Relaxed surfaces of FHZn9O9 (Pm)

Miller indices refer to the conventional cell with roughly a = 26.9 Å, b = 3.2 Å, c = 5.2 Å, beta = 95.0°. A slab's termination, or an adsorbate's site, needn't be the most stable one. Unless it was free, the lattice is the bulk crystal's, which may come from another functional.

A (100) slab (2 F, 2 H, 18 O and 18 Zn atoms), relaxed in r2SCAN+rVV10 with the first 28 atoms held:
40
Lattice="3.2184 0 0 0 5.2187 0 0 0 40.5704" pbc="T T F"
Zn 1.609 0.467 11.364
O 1.609 2.44 11.482
O 0 5.057 12.325
Zn 0 3.086 12.403
Zn 0 0.464 14.191
O 0 2.437 14.244
O 1.609 5.05 15.129
Zn 1.609 3.077 15.164
Zn 1.609 0.463 16.993
O 1.609 2.437 17.017
Zn 0 3.078 17.936
O 0 5.048 17.922
Zn 0 0.456 19.791
O 0 2.43 19.795
Zn 1.609 3.039 20.701
O 1.609 5.061 20.695
O 1.609 3.009 22.662
Zn 1.609 5.032 22.654
O 0 0.423 23.557
Zn 0 2.397 23.57
O 0 3.022 25.442
Zn 0 4.992 25.412
O 1.609 0.417 26.327
Zn 1.609 2.39 26.378
O 1.609 3.015 28.245
Zn 1.609 4.986 28.169
O 0 0.414 29.089
Zn 0 2.387 29.206
F 0 4.273 7.169
H 0 2.955 7.866
Zn 0 0.349 8.507
O 0 2.324 8.672
O 1.609 5.02 9.548
Zn 1.609 3.07 9.625
Zn 0 5.003 30.946
O 0 3.053 31.023
O 1.609 0.53 31.899
Zn 1.609 2.505 32.063
H 1.609 5.117 32.704
F 1.609 3.8 33.401

A (100) slab (2 F, 2 H, 18 O and 18 Zn atoms), relaxed in r2SCAN+rVV10 with the first 24 atoms held:
40
Lattice="3.2184 0 0 0 5.2187 0 0 0 38.648" pbc="T T F"
Zn 1.609 4.986 12.485
O 1.609 3.015 12.561
O 0 0.414 13.405
Zn 0 2.387 13.522
Zn 0 4.928 15.206
O 0 3.001 15.387
O 1.609 0.439 16.092
Zn 1.609 2.43 16.475
H 1.609 5.174 16.946
F 0 1.818 17.947
F 1.609 3.894 17.916
H 0 0.538 18.917
Zn 0 3.282 19.388
O 0 0.055 19.771
O 1.609 2.711 20.476
Zn 1.609 0.784 20.657
Zn 1.609 3.325 22.341
O 1.609 0.08 22.459
O 0 2.697 23.302
Zn 0 0.726 23.379
O 0 0.077 25.221
Zn 0 3.323 25.168
Zn 1.609 0.717 26.141
O 1.609 2.69 26.106
O 1.609 3.01 6.967
Zn 1.609 4.827 7.254
Zn 0 2.401 7.793
O 0 0.432 7.871
O 0 3.032 9.739
Zn 0 4.99 9.769
O 1.609 0.435 10.644
Zn 1.609 2.414 10.673
O 1.609 0.059 27.991
Zn 1.609 3.298 27.992
Zn 0 0.721 28.868
O 0 2.679 28.921
O 0 0.063 30.77
Zn 0 3.314 30.866
Zn 1.609 0.888 31.386
O 1.609 2.703 31.689

A (100) slab (4 F, 4 H, 36 O and 36 Zn atoms), relaxed in r2SCAN+rVV10 with the first 44 atoms held:
80
Lattice="3.2184 0 0 0 5.2187 0 0 0 67.2315" pbc="T T F"
Zn 0 0.456 19.791
O 0 2.43 19.795
Zn 1.609 3.039 20.701
O 1.609 5.061 20.695
O 1.609 3.009 22.662
Zn 1.609 5.032 22.654
O 0 0.423 23.557
Zn 0 2.397 23.57
O 0 3.022 25.442
Zn 0 4.992 25.412
O 1.609 0.417 26.327
Zn 1.609 2.39 26.378
O 1.609 3.015 28.245
Zn 1.609 4.986 28.169
O 0 0.414 29.089
Zn 0 2.387 29.206
Zn 0 4.928 30.89
O 0 3.001 31.071
O 1.609 0.439 31.776
Zn 1.609 2.43 32.159
H 1.609 5.174 32.63
F 0 1.818 33.631
F 1.609 3.894 33.6
H 0 0.538 34.601
Zn 0 3.282 35.073
O 0 0.055 35.455
O 1.609 2.711 36.16
Zn 1.609 0.784 36.341
Zn 1.609 3.325 38.025
O 1.609 0.08 38.143
O 0 2.697 38.986
Zn 0 0.726 39.064
O 0 0.077 40.905
Zn 0 3.323 40.852
Zn 1.609 0.717 41.825
O 1.609 2.69 41.791
O 1.609 0.076 43.678
Zn 1.609 3.321 43.654
Zn 0 0.718 44.597
O 0 2.687 44.583
O 0 0.07 46.456
Zn 0 3.315 46.452
Zn 1.609 0.679 47.362
O 1.609 2.701 47.356
F 0 4.295 7.164
H 0 2.952 7.821
Zn 0 0.35 8.524
O 0 2.324 8.627
Zn 1.609 3.071 9.567
O 1.609 5.022 9.568
Zn 1.609 0.442 11.408
O 1.609 2.42 11.409
Zn 0 3.06 12.351
O 0 5.031 12.353
Zn 0 0.451 14.208
O 0 2.425 14.208
Zn 1.609 3.064 15.141
O 1.609 5.036 15.141
Zn 1.609 0.456 16.999
O 1.609 2.43 17.003
Zn 0 3.071 17.929
O 0 5.04 17.926
O 1.609 0.654 49.322
Zn 1.609 2.68 49.322
Zn 0 0.042 50.228
O 0 3.285 50.236
O 0 0.672 52.095
Zn 0 2.641 52.099
Zn 1.609 0.038 53.024
O 1.609 3.282 53.026
O 1.609 0.675 54.881
Zn 1.609 2.645 54.884
Zn 0 0.045 55.825
O 0 3.286 55.825
O 0 0.683 57.667
Zn 0 2.633 57.667
O 1.609 3.38 58.607
Zn 1.609 0.135 58.71
H 1.609 2.752 59.414
F 1.609 1.409 60.071
